Relaxed structures from a DFT study of these cases:
- a 2-atom Mg cluster on bare cubic TaN(100), distorted
- a single Mg adatom on bare cubic TaN(100), distorted
- a 3-atom Mg cluster on bare cubic TaN(100), distorted
- a 4-atom Mg cluster on bare cubic TaN(100), distorted
- a 5-atom Mg cluster on bare cubic TaN(100), distorted
- a 6-atom Mg cluster on bare cubic TaN(100), distorted

They can include metastable forms and reference structures, such as a clean host or a free molecule. Learned potentials proposed many of the starting structures, and made any amorphous part.

A slab (MgN48Ta48), relaxed in PBEsol with the first 32 atoms held:
97
Lattice="12.4087 0 0 0 12.4087 0 0 0 23.4" pbc="T T F"
N 0 0 2
N 3.102 0 2
N 6.204 0 2
N 9.307 0 2
Ta 1.551 1.551 2
Ta 4.653 1.551 2
Ta 7.755 1.551 2
Ta 10.858 1.551 2
N 0 3.102 2
N 3.102 3.102 2
N 6.204 3.102 2
N 9.307 3.102 2
Ta 1.551 4.653 2
Ta 4.653 4.653 2
Ta 7.755 4.653 2
Ta 10.858 4.653 2
N 0 6.204 2
N 3.102 6.204 2
N 6.204 6.204 2
N 9.307 6.204 2
Ta 1.551 7.755 2
Ta 4.653 7.755 2
Ta 7.755 7.755 2
Ta 10.858 7.755 2
N 0 9.306 2
N 3.102 9.306 2
N 6.204 9.306 2
N 9.307 9.306 2
Ta 1.551 10.858 2
Ta 4.653 10.858 2
Ta 7.755 10.858 2
Ta 10.858 10.858 2
N 4.659 1.385 4.114
N 10.865 1.385 4.107
N 1.534 1.721 4.114
N 7.743 1.726 4.117
Ta 6.047 3.102 4.145
Ta 12.247 3.102 4.146
N 1.534 4.483 4.114
N 7.743 4.478 4.118
N 4.659 4.819 4.114
N 10.865 4.819 4.107
N 4.661 7.587 4.112
N 10.865 7.587 4.109
N 1.534 7.93 4.123
N 7.739 7.926 4.121
Ta 6.044 9.306 4.147
Ta 12.247 9.307 4.143
N 1.534 10.683 4.124
N 7.739 10.686 4.121
N 4.661 11.026 4.112
N 10.865 11.026 4.109
Ta 0.136 0.006 4.161
Ta 2.984 0.001 4.2
Ta 6.342 0.002 4.158
Ta 9.2 0.007 4.203
Ta 3.215 3.102 4.186
Ta 9.437 3.102 4.185
Ta 0.136 6.198 4.161
Ta 2.984 6.203 4.201
Ta 6.342 6.201 4.158
Ta 9.2 6.197 4.203
Ta 3.222 9.306 4.179
Ta 9.427 9.306 4.178
Ta 4.597 1.518 6.204
Ta 7.815 1.481 6.211
Ta 4.597 4.686 6.204
Ta 7.815 4.723 6.211
Ta 10.76 4.702 6.25
Ta 1.625 7.694 6.214
Ta 4.591 7.73 6.204
Ta 7.822 7.69 6.213
Ta 10.789 7.737 6.202
Ta 1.624 10.919 6.214
Ta 4.591 10.882 6.204
Ta 7.821 10.923 6.212
Ta 10.789 10.875 6.202
Ta 1.649 1.447 6.256
Ta 10.76 1.502 6.25
N 12.407 3.102 6.263
Ta 1.649 4.757 6.256
N 6.19 3.102 6.372
N 0.003 6.226 6.424
N 6.194 9.306 6.372
N 12.397 9.306 6.37
N 0.003 12.386 6.424
N 3.102 3.102 6.488
N 9.259 3.102 6.492
N 6.209 6.212 6.471
N 3.089 9.306 6.538
N 9.28 9.306 6.537
N 6.209 12.401 6.47
N 3.14 6.219 6.697
N 9.313 6.218 6.696
N 3.14 12.393 6.697
N 9.313 12.394 6.696
Mg 0.022 3.102 8.393

A slab (MgN48Ta48), relaxed in PBEsol with the first 32 atoms held:
97
Lattice="12.4087 0 0 0 12.4087 0 0 0 23.4" pbc="T T F"
N 0 0 2
N 3.102 0 2
N 6.204 0 2
N 9.307 0 2
Ta 1.551 1.551 2
Ta 4.653 1.551 2
Ta 7.755 1.551 2
Ta 10.858 1.551 2
N 0 3.102 2
N 3.102 3.102 2
N 6.204 3.102 2
N 9.307 3.102 2
Ta 1.551 4.653 2
Ta 4.653 4.653 2
Ta 7.755 4.653 2
Ta 10.858 4.653 2
N 0 6.204 2
N 3.102 6.204 2
N 6.204 6.204 2
N 9.307 6.204 2
Ta 1.551 7.755 2
Ta 4.653 7.755 2
Ta 7.755 7.755 2
Ta 10.858 7.755 2
N 0 9.306 2
N 3.102 9.306 2
N 6.204 9.306 2
N 9.307 9.306 2
Ta 1.551 10.858 2
Ta 4.653 10.858 2
Ta 7.755 10.858 2
Ta 10.858 10.858 2
Ta 2.935 0 4.137
Ta 9.147 0 4.137
N 4.638 1.373 4.116
N 10.841 1.381 4.119
N 1.563 1.723 4.113
N 7.764 1.721 4.116
Ta 3.259 3.099 4.143
Ta 9.453 3.097 4.139
N 1.565 4.479 4.112
N 7.764 4.483 4.112
N 4.633 4.828 4.12
N 10.842 4.827 4.128
Ta 2.93 6.204 4.14
Ta 9.152 6.205 4.134
N 4.633 7.58 4.12
N 10.843 7.581 4.128
N 1.564 7.929 4.112
N 7.763 7.925 4.112
Ta 3.259 9.309 4.143
Ta 9.453 9.31 4.139
N 1.563 10.685 4.113
N 7.765 10.687 4.116
N 4.638 11.036 4.116
N 10.841 11.026 4.119
Ta 0.11 -0.001 4.198
Ta 6.329 0 4.214
Ta 6.093 3.093 4.21
Ta 12.293 3.1 4.21
Ta 0.118 6.204 4.195
Ta 6.315 6.204 4.203
Ta 6.093 9.316 4.21
Ta 12.292 9.308 4.21
Ta 1.484 1.573 6.199
Ta 4.717 1.604 6.208
Ta 1.483 4.636 6.201
Ta 4.734 4.614 6.209
Ta 10.947 4.594 6.216
Ta 7.684 4.685 6.199
Ta 7.684 7.723 6.199
Ta 1.483 7.772 6.2
Ta 4.733 7.794 6.209
Ta 10.947 7.814 6.216
Ta 1.484 10.834 6.199
Ta 4.716 10.805 6.207
N 9.318 0 6.257
Ta 7.648 1.537 6.252
Ta 10.963 1.662 6.261
Ta 10.964 10.747 6.261
Ta 7.648 10.872 6.252
N 3.073 0 6.372
N 3.119 3.111 6.435
N 9.308 3.126 6.373
N 3.085 6.204 6.373
N 9.3 6.205 6.378
N 3.119 9.297 6.435
N 9.308 9.282 6.373
N 12.402 0 6.502
N 6.127 0 6.552
N 6.229 3.112 6.639
N 6.168 6.204 6.606
N 12.396 6.204 6.56
N 6.228 9.296 6.638
N 0.046 3.119 6.695
N 0.046 9.289 6.695
Mg 9.36 -0.001 8.4

A slab (MgN48Ta48, net moment 0.3 μB), relaxed in r2SCAN+rVV10 with the first 32 atoms held:
97
Lattice="12.4087 0 0 0 12.4087 0 0 0 23.4" pbc="T T F"
N 0 0 2
N 3.102 0 2
N 6.204 0 2
N 9.307 0 2
Ta 1.551 1.551 2
Ta 4.653 1.551 2
Ta 7.755 1.551 2
Ta 10.858 1.551 2
N 0 3.102 2
N 3.102 3.102 2
N 6.204 3.102 2
N 9.307 3.102 2
Ta 1.551 4.653 2
Ta 4.653 4.653 2
Ta 7.755 4.653 2
Ta 10.858 4.653 2
N 0 6.204 2
N 3.102 6.204 2
N 6.204 6.204 2
N 9.307 6.204 2
Ta 1.551 7.755 2
Ta 4.653 7.755 2
Ta 7.755 7.755 2
Ta 10.858 7.755 2
N 0 9.306 2
N 3.102 9.306 2
N 6.204 9.306 2
N 9.307 9.306 2
Ta 1.551 10.858 2
Ta 4.653 10.858 2
Ta 7.755 10.858 2
Ta 10.858 10.858 2
Ta 2.903 0.003 4.145
Ta 9.162 0.005 4.124
N 4.64 1.358 4.132
N 10.854 1.397 4.118
N 1.593 1.738 4.11
N 7.774 1.735 4.145
Ta 3.313 3.099 4.149
Ta 9.456 3.11 4.117
N 1.6 4.471 4.124
N 4.61 4.848 4.103
N 10.853 4.837 4.149
Ta 2.883 6.214 4.148
Ta 9.166 6.218 4.121
N 4.611 7.58 4.12
N 7.756 7.933 4.136
N 1.593 7.957 4.105
Ta 3.311 9.328 4.144
Ta 9.452 9.309 4.121
N 1.588 10.677 4.132
N 7.77 10.693 4.147
N 10.849 11.025 4.128
N 4.644 11.069 4.106
Ta 0.138 0.002 4.195
Ta 6.077 3.098 4.22
Ta 12.32 3.111 4.244
N 7.763 4.497 4.151
Ta 0.145 6.21 4.195
Ta 6.298 6.211 4.243
N 10.857 7.588 4.165
Ta 6.072 9.324 4.22
Ta 6.34 0.01 4.281
Ta 12.311 9.313 4.256
N 9.36 0.007 6.244
Ta 1.44 1.631 6.215
Ta 4.714 1.569 6.218
Ta 1.453 4.573 6.232
Ta 10.988 4.559 6.246
Ta 4.767 4.697 6.213
Ta 7.654 4.753 6.24
Ta 7.648 7.649 6.234
Ta 4.764 7.704 6.223
Ta 1.455 7.816 6.215
Ta 10.974 7.846 6.247
Ta 1.452 10.795 6.223
Ta 4.721 10.828 6.203
Ta 7.628 1.439 6.305
Ta 10.988 1.698 6.292
N 9.322 3.139 6.333
N 9.316 9.281 6.338
Ta 10.985 10.721 6.293
Ta 7.635 10.964 6.3
N 3.054 0.004 6.354
N 3.138 3.117 6.417
N 3.082 6.204 6.356
N 9.312 6.207 6.366
N 3.14 9.293 6.413
N 0 0.004 6.492
N 6.245 3.103 6.592
N 12.401 6.205 6.558
N 6.245 9.304 6.59
N 6.064 12.404 6.675
N 6.169 6.202 6.84
N 0.037 3.118 6.906
N 0.046 9.29 6.859
Mg 9.426 0.016 8.396

A slab (MgN48Ta48), relaxed in RPBE with the first 32 atoms held:
97
Lattice="12.4087 0 0 0 12.4087 0 0 0 23.4" pbc="T T F"
N 0 0 2
N 3.102 0 2
N 6.204 0 2
N 9.307 0 2
Ta 1.551 1.551 2
Ta 4.653 1.551 2
Ta 7.755 1.551 2
Ta 10.858 1.551 2
N 0 3.102 2
N 3.102 3.102 2
N 6.204 3.102 2
N 9.307 3.102 2
Ta 1.551 4.653 2
Ta 4.653 4.653 2
Ta 7.755 4.653 2
Ta 10.858 4.653 2
N 0 6.204 2
N 3.102 6.204 2
N 6.204 6.204 2
N 9.307 6.204 2
Ta 1.551 7.755 2
Ta 4.653 7.755 2
Ta 7.755 7.755 2
Ta 10.858 7.755 2
N 0 9.306 2
N 3.102 9.306 2
N 6.204 9.306 2
N 9.307 9.306 2
Ta 1.551 10.858 2
Ta 4.653 10.858 2
Ta 7.755 10.858 2
Ta 10.858 10.858 2
Ta 2.937 0 4.191
Ta 9.174 0.001 4.175
N 4.65 1.373 4.165
N 10.848 1.4 4.175
N 1.575 1.713 4.159
N 7.762 1.714 4.176
Ta 3.275 3.093 4.2
Ta 9.435 3.101 4.175
N 1.58 4.481 4.157
N 7.759 4.501 4.177
N 4.621 4.818 4.158
N 10.851 4.813 4.189
Ta 0.123 6.203 4.245
Ta 2.92 6.204 4.197
Ta 9.178 6.206 4.174
N 4.622 7.59 4.159
N 10.853 7.595 4.189
N 1.578 7.926 4.158
N 7.756 7.908 4.177
Ta 3.275 9.315 4.2
Ta 9.434 9.305 4.175
N 1.575 10.694 4.158
N 7.763 10.695 4.175
N 4.649 11.036 4.164
N 10.846 11.006 4.174
Ta 0.112 12.407 4.246
Ta 6.326 0 4.312
Ta 6.09 3.096 4.271
Ta 12.32 3.101 4.282
Ta 6.286 6.204 4.273
Ta 6.09 9.313 4.271
Ta 12.32 9.307 4.282
N 9.348 -0.001 6.332
Ta 1.461 1.624 6.307
Ta 4.712 1.565 6.307
Ta 1.465 4.586 6.313
Ta 10.967 4.573 6.326
Ta 4.751 4.695 6.315
Ta 7.656 4.738 6.321
Ta 4.752 7.712 6.315
Ta 7.656 7.67 6.321
Ta 1.464 7.823 6.314
Ta 10.967 7.835 6.326
Ta 1.462 10.786 6.306
Ta 4.709 10.84 6.306
Ta 7.649 1.483 6.371
Ta 10.98 1.679 6.382
N 9.303 3.127 6.439
N 9.303 9.281 6.44
Ta 10.979 10.73 6.382
Ta 7.648 10.924 6.371
N 3.06 -0.001 6.457
N 3.137 3.117 6.532
N 3.077 6.203 6.463
N 9.315 6.204 6.463
N 3.137 9.291 6.535
N 0.007 0 6.598
N 6.227 3.107 6.734
N 12.406 6.204 6.673
N 6.226 9.301 6.734
N 6.105 12.407 6.771
N 0.033 3.119 6.995
N 6.18 6.203 6.953
N 0.033 9.29 6.993
Mg 9.399 12.407 8.577

A slab (Mg2N48Ta48), relaxed in PBEsol with the first 32 atoms held:
98
Lattice="12.4087 0 0 0 12.4087 0 0 0 23.4" pbc="T T F"
N 0 0 2
N 3.102 0 2
N 6.204 0 2
N 9.307 0 2
Ta 1.551 1.551 2
Ta 4.653 1.551 2
Ta 7.755 1.551 2
Ta 10.858 1.551 2
N 0 3.102 2
N 3.102 3.102 2
N 6.204 3.102 2
N 9.307 3.102 2
Ta 1.551 4.653 2
Ta 4.653 4.653 2
Ta 7.755 4.653 2
Ta 10.858 4.653 2
N 0 6.204 2
N 3.102 6.204 2
N 6.204 6.204 2
N 9.307 6.204 2
Ta 1.551 7.755 2
Ta 4.653 7.755 2
Ta 7.755 7.755 2
Ta 10.858 7.755 2
N 0 9.306 2
N 3.102 9.306 2
N 6.204 9.306 2
N 9.307 9.306 2
Ta 1.551 10.858 2
Ta 4.653 10.858 2
Ta 7.755 10.858 2
Ta 10.858 10.858 2
Ta 2.938 0 4.137
N 4.644 1.376 4.115
N 10.848 1.384 4.112
N 1.561 1.725 4.115
N 7.766 1.717 4.112
Ta 3.266 3.101 4.136
Ta 9.458 3.104 4.133
N 1.565 4.479 4.117
N 7.763 4.487 4.126
N 4.637 4.827 4.116
N 10.855 4.824 4.127
Ta 2.935 6.203 4.14
Ta 9.162 6.195 4.133
N 4.638 7.582 4.116
N 10.851 7.587 4.121
N 1.567 7.928 4.117
N 7.762 7.923 4.121
Ta 3.27 9.307 4.139
Ta 9.452 9.315 4.133
N 1.567 10.683 4.117
N 7.758 10.685 4.127
N 4.64 11.031 4.116
N 10.85 11.023 4.126
Ta 9.155 12.406 4.133
Ta 6.096 3.103 4.21
Ta 12.288 3.109 4.221
Ta 0.115 6.195 4.21
Ta 6.319 6.2 4.216
Ta 6.09 9.315 4.21
Ta 12.294 9.31 4.216
Ta 0.109 12.407 4.21
Ta 6.326 12.401 4.222
Ta 4.696 1.546 6.199
Ta 1.509 1.554 6.199
Ta 1.498 4.675 6.205
Ta 4.724 4.657 6.202
Ta 4.724 7.744 6.206
Ta 7.674 7.697 6.207
Ta 1.481 7.764 6.207
Ta 10.939 7.814 6.207
Ta 4.707 10.837 6.205
Ta 1.481 10.855 6.202
N 9.332 0.01 6.265
Ta 7.613 1.456 6.268
Ta 11 1.648 6.268
N 9.281 3.091 6.265
Ta 10.954 4.605 6.27
Ta 7.671 4.746 6.269
Ta 10.942 10.764 6.268
Ta 7.659 10.904 6.269
N 3.133 3.111 6.412
N 3.085 6.213 6.414
N 9.314 6.226 6.353
N 3.119 9.297 6.412
N 9.299 9.284 6.353
N 3.072 12.399 6.414
N 12.407 0.001 6.531
N 6.205 3.101 6.532
N 0.099 3.126 6.614
N 12.396 6.211 6.587
N 6.217 9.299 6.587
N 6.107 12.384 6.614
N 6.16 6.213 6.667
N 0.046 9.298 6.665
Mg 9.371 0.024 8.413
Mg 9.243 3.076 8.414

A slab (Mg2N48Ta48, net moment 0.2 μB), relaxed in r2SCAN+rVV10 with the first 32 atoms held:
98
Lattice="12.4087 0 0 0 12.4087 0 0 0 23.4" pbc="T T F"
N 0 0 2
N 3.102 0 2
N 6.204 0 2
N 9.307 0 2
Ta 1.551 1.551 2
Ta 4.653 1.551 2
Ta 7.755 1.551 2
Ta 10.858 1.551 2
N 0 3.102 2
N 3.102 3.102 2
N 6.204 3.102 2
N 9.307 3.102 2
Ta 1.551 4.653 2
Ta 4.653 4.653 2
Ta 7.755 4.653 2
Ta 10.858 4.653 2
N 0 6.204 2
N 3.102 6.204 2
N 6.204 6.204 2
N 9.307 6.204 2
Ta 1.551 7.755 2
Ta 4.653 7.755 2
Ta 7.755 7.755 2
Ta 10.858 7.755 2
N 0 9.306 2
N 3.102 9.306 2
N 6.204 9.306 2
N 9.307 9.306 2
Ta 1.551 10.858 2
Ta 4.653 10.858 2
Ta 7.755 10.858 2
Ta 10.858 10.858 2
Ta 2.905 0.014 4.134
Ta 9.153 0.001 4.126
N 4.637 1.367 4.142
N 10.851 1.393 4.116
N 7.768 1.729 4.126
N 1.564 1.755 4.11
Ta 3.3 3.108 4.137
Ta 9.461 3.114 4.123
N 1.574 4.469 4.139
N 7.759 4.493 4.133
N 4.623 4.849 4.111
N 10.845 4.841 4.149
Ta 2.901 6.209 4.139
Ta 9.148 6.206 4.118
N 4.621 7.58 4.137
N 7.764 7.943 4.137
N 1.58 7.951 4.111
Ta 3.304 9.32 4.137
Ta 9.466 9.324 4.119
N 1.583 10.678 4.141
N 7.762 10.69 4.143
N 10.852 11.039 4.146
N 4.632 11.062 4.111
Ta 0.124 0.003 4.227
Ta 6.082 3.108 4.226
Ta 0.122 6.199 4.229
N 10.85 7.592 4.153
Ta 6.081 9.324 4.229
Ta 6.329 0.003 4.267
Ta 12.284 3.124 4.268
Ta 6.311 6.213 4.253
Ta 12.298 9.319 4.26
Ta 4.712 1.539 6.22
Ta 1.488 1.552 6.2
Ta 1.496 4.671 6.224
Ta 4.751 4.679 6.209
Ta 4.745 7.708 6.233
Ta 7.647 7.668 6.232
Ta 1.456 7.785 6.214
Ta 10.955 7.842 6.237
Ta 1.463 10.831 6.225
Ta 4.718 10.825 6.207
N 9.344 0.017 6.253
Ta 7.605 1.428 6.3
Ta 11.002 1.681 6.296
N 9.268 3.101 6.251
Ta 10.978 4.571 6.308
Ta 7.654 4.773 6.301
N 9.31 6.236 6.329
N 9.3 9.286 6.325
Ta 10.967 10.74 6.307
Ta 7.645 10.942 6.301
N 3.144 3.114 6.4
N 3.08 6.218 6.407
N 3.126 9.294 6.403
N 3.06 12.401 6.4
N 12.395 0.004 6.549
N 6.217 3.099 6.549
N 12.383 6.209 6.609
N 6.229 9.301 6.606
N 0.134 3.125 6.693
N 6.073 12.381 6.69
N 6.155 6.208 6.804
N 0.057 9.297 6.788
Mg 9.395 0.02 8.406
Mg 9.22 3.094 8.406

A slab (Mg2N48Ta48, net moment 0.2 μB), relaxed in RPBE with the first 32 atoms held:
98
Lattice="12.4087 0 0 0 12.4087 0 0 0 23.4" pbc="T T F"
N 0 0 2
N 3.102 0 2
N 6.204 0 2
N 9.307 0 2
Ta 1.551 1.551 2
Ta 4.653 1.551 2
Ta 7.755 1.551 2
Ta 10.858 1.551 2
N 0 3.102 2
N 3.102 3.102 2
N 6.204 3.102 2
N 9.307 3.102 2
Ta 1.551 4.653 2
Ta 4.653 4.653 2
Ta 7.755 4.653 2
Ta 10.858 4.653 2
N 0 6.204 2
N 3.102 6.204 2
N 6.204 6.204 2
N 9.307 6.204 2
Ta 1.551 7.755 2
Ta 4.653 7.755 2
Ta 7.755 7.755 2
Ta 10.858 7.755 2
N 0 9.306 2
N 3.102 9.306 2
N 6.204 9.306 2
N 9.307 9.306 2
Ta 1.551 10.858 2
Ta 4.653 10.858 2
Ta 7.755 10.858 2
Ta 10.858 10.858 2
Ta 2.942 0.005 4.184
N 4.652 1.38 4.166
N 10.855 1.395 4.16
N 1.552 1.721 4.166
N 7.758 1.707 4.16
Ta 3.262 3.097 4.184
Ta 9.443 3.103 4.175
N 1.561 4.48 4.166
N 7.761 4.497 4.177
N 4.629 4.82 4.164
N 10.853 4.812 4.18
Ta 2.932 6.203 4.188
Ta 9.171 6.194 4.175
N 4.633 7.588 4.17
N 10.85 7.598 4.178
N 1.572 7.922 4.169
N 7.763 7.913 4.178
Ta 3.272 9.308 4.188
Ta 9.443 9.317 4.175
N 1.576 10.69 4.163
N 7.76 10.698 4.18
N 4.644 11.031 4.166
N 10.852 11.013 4.177
Ta 9.17 12.407 4.175
Ta 6.097 3.108 4.275
Ta 12.292 3.11 4.31
Ta 0.107 6.197 4.275
Ta 6.299 6.201 4.287
Ta 6.097 9.314 4.275
Ta 12.314 9.309 4.287
Ta 0.107 12.403 4.275
Ta 6.321 12.4 4.309
N 9.342 0.009 6.346
Ta 4.699 1.536 6.298
Ta 1.506 1.566 6.298
N 9.271 3.093 6.346
Ta 1.497 4.671 6.306
Ta 4.734 4.686 6.305
Ta 4.737 7.721 6.319
Ta 7.66 7.685 6.315
Ta 1.467 7.79 6.319
Ta 10.953 7.826 6.316
Ta 1.47 10.823 6.305
Ta 4.708 10.839 6.306
Ta 7.619 1.452 6.375
Ta 10.994 1.65 6.376
Ta 10.954 4.603 6.387
Ta 7.659 4.755 6.387
N 9.319 6.226 6.435
N 9.295 9.284 6.435
Ta 10.954 10.755 6.387
Ta 7.659 10.907 6.386
N 3.136 3.114 6.51
N 3.081 6.218 6.515
N 3.124 9.293 6.516
N 3.068 12.396 6.508
N 0.004 0.001 6.658
N 6.2 3.101 6.659
N 12.396 6.213 6.741
N 6.218 9.298 6.742
N 0.102 3.125 6.797
N 6.103 12.385 6.796
N 6.164 6.213 6.915
N 0.04 9.298 6.918
Mg 9.376 0.005 8.583
Mg 9.238 3.097 8.583

A slab (Mg3N48Ta48), relaxed in PBEsol with the first 32 atoms held:
99
Lattice="12.4087 0 0 0 12.4087 0 0 0 23.4" pbc="T T F"
N 0 0 2
N 3.102 0 2
N 6.204 0 2
N 9.307 0 2
Ta 1.551 1.551 2
Ta 4.653 1.551 2
Ta 7.755 1.551 2
Ta 10.858 1.551 2
N 0 3.102 2
N 3.102 3.102 2
N 6.204 3.102 2
N 9.307 3.102 2
Ta 1.551 4.653 2
Ta 4.653 4.653 2
Ta 7.755 4.653 2
Ta 10.858 4.653 2
N 0 6.204 2
N 3.102 6.204 2
N 6.204 6.204 2
N 9.307 6.204 2
Ta 1.551 7.755 2
Ta 4.653 7.755 2
Ta 7.755 7.755 2
Ta 10.858 7.755 2
N 0 9.306 2
N 3.102 9.306 2
N 6.204 9.306 2
N 9.307 9.306 2
Ta 1.551 10.858 2
Ta 4.653 10.858 2
Ta 7.755 10.858 2
Ta 10.858 10.858 2
Ta 2.958 0 4.138
Ta 9.145 0 4.141
N 4.652 1.384 4.125
N 10.847 1.377 4.116
N 1.567 1.716 4.134
N 7.77 1.721 4.119
Ta 3.255 3.107 4.13
Ta 9.475 3.101 4.134
N 1.559 4.486 4.117
N 7.769 4.479 4.118
N 4.651 4.822 4.114
N 10.85 4.822 4.116
Ta 2.953 6.204 4.136
Ta 9.149 6.204 4.137
N 4.651 7.586 4.114
N 10.85 7.586 4.116
N 1.559 7.922 4.117
N 7.769 7.93 4.118
Ta 3.255 9.301 4.13
Ta 9.475 9.307 4.134
N 1.567 10.691 4.135
N 7.77 10.687 4.119
N 4.652 11.024 4.125
N 10.847 11.031 4.116
Ta 0.125 0 4.222
Ta 6.312 0 4.224
Ta 6.085 3.095 4.219
Ta 12.304 3.098 4.207
Ta 0.12 6.204 4.218
Ta 6.316 6.204 4.215
Ta 6.085 9.313 4.219
Ta 12.304 9.31 4.207
Ta 7.699 1.532 6.209
Ta 10.923 1.527 6.204
Ta 7.709 4.658 6.201
Ta 10.901 4.666 6.2
Ta 10.901 7.742 6.2
Ta 7.709 7.75 6.201
Ta 7.699 10.876 6.209
Ta 10.923 10.881 6.204
N 3.113 0 6.334
Ta 1.462 1.461 6.277
Ta 4.742 1.6 6.268
N 3.076 3.125 6.261
Ta 4.788 4.574 6.265
Ta 1.413 4.739 6.272
N 3.125 6.204 6.273
Ta 1.413 7.669 6.272
Ta 4.788 7.834 6.265
N 3.076 9.283 6.26
Ta 4.742 10.808 6.268
Ta 1.462 10.947 6.277
N 9.29 0 6.437
N 9.334 3.091 6.4
N 9.279 6.204 6.438
N 9.334 9.317 6.4
N 12.398 3.1 6.526
N 12.398 9.308 6.526
N 6.19 0 6.603
N 6.299 3.086 6.606
N 6.215 6.204 6.557
N 6.3 9.322 6.606
N 12.357 0 6.691
N 12.304 6.204 6.651
Mg 3.043 3.129 8.412
Mg 3.141 6.204 8.428
Mg 3.043 9.279 8.412

A slab (Mg3N48Ta48), relaxed in PBEsol with the first 32 atoms held:
99
Lattice="12.4087 0 0 0 12.4087 0 0 0 23.4" pbc="T T F"
N 0 0 2
N 3.102 0 2
N 6.204 0 2
N 9.307 0 2
Ta 1.551 1.551 2
Ta 4.653 1.551 2
Ta 7.755 1.551 2
Ta 10.858 1.551 2
N 0 3.102 2
N 3.102 3.102 2
N 6.204 3.102 2
N 9.307 3.102 2
Ta 1.551 4.653 2
Ta 4.653 4.653 2
Ta 7.755 4.653 2
Ta 10.858 4.653 2
N 0 6.204 2
N 3.102 6.204 2
N 6.204 6.204 2
N 9.307 6.204 2
Ta 1.551 7.755 2
Ta 4.653 7.755 2
Ta 7.755 7.755 2
Ta 10.858 7.755 2
N 0 9.306 2
N 3.102 9.306 2
N 6.204 9.306 2
N 9.307 9.306 2
Ta 1.551 10.858 2
Ta 4.653 10.858 2
Ta 7.755 10.858 2
Ta 10.858 10.858 2
N 4.635 1.376 4.116
N 10.851 1.38 4.122
N 1.57 1.726 4.116
N 7.762 1.722 4.122
Ta 3.273 3.104 4.144
Ta 9.452 3.109 4.135
N 1.568 4.478 4.116
N 7.76 4.481 4.122
N 4.643 4.83 4.114
N 10.85 4.818 4.122
Ta 2.938 6.206 4.139
Ta 9.158 6.206 4.135
N 4.645 7.578 4.115
N 10.849 7.59 4.112
N 1.559 7.933 4.115
N 7.764 7.921 4.111
Ta 3.267 9.304 4.139
Ta 9.455 9.305 4.135
N 1.562 10.68 4.113
N 7.763 10.692 4.122
N 4.637 11.033 4.115
N 10.853 11.03 4.122
Ta 2.932 12.407 4.145
Ta 9.161 12.401 4.135
Ta 6.086 3.108 4.203
Ta 12.294 3.103 4.212
Ta 0.111 6.207 4.209
Ta 6.331 6.201 4.223
Ta 6.093 9.304 4.208
Ta 12.282 9.31 4.223
Ta 0.118 12.402 4.203
Ta 6.318 12.407 4.212
Ta 4.721 1.534 6.207
Ta 7.673 1.492 6.208
Ta 1.483 1.565 6.207
Ta 10.94 1.609 6.208
Ta 1.486 4.636 6.201
Ta 4.701 4.648 6.202
Ta 4.694 7.75 6.198
Ta 1.51 7.759 6.198
Ta 1.504 10.865 6.202
Ta 4.718 10.877 6.201
N 9.298 3.079 6.35
Ta 10.951 4.555 6.262
Ta 7.654 4.71 6.264
N 9.338 6.202 6.268
Ta 7.631 7.665 6.284
Ta 10.982 7.845 6.284
N 9.275 9.309 6.268
Ta 10.959 10.802 6.264
Ta 7.661 10.956 6.262
N 3.082 0.008 6.423
N 9.315 0.022 6.35
N 3.123 3.094 6.42
N 3.069 6.195 6.422
N 3.135 9.316 6.419
N 0.001 6.203 6.519
N 6.202 9.308 6.518
N 12.399 0.002 6.572
N 6.213 3.1 6.57
N 6.112 6.189 6.613
N 0.093 9.321 6.611
N 6.159 0.013 6.677
N 0.046 3.088 6.674
Mg 9.375 6.21 8.434
Mg 9.238 9.301 8.434
Mg 9.323 7.756 11.114
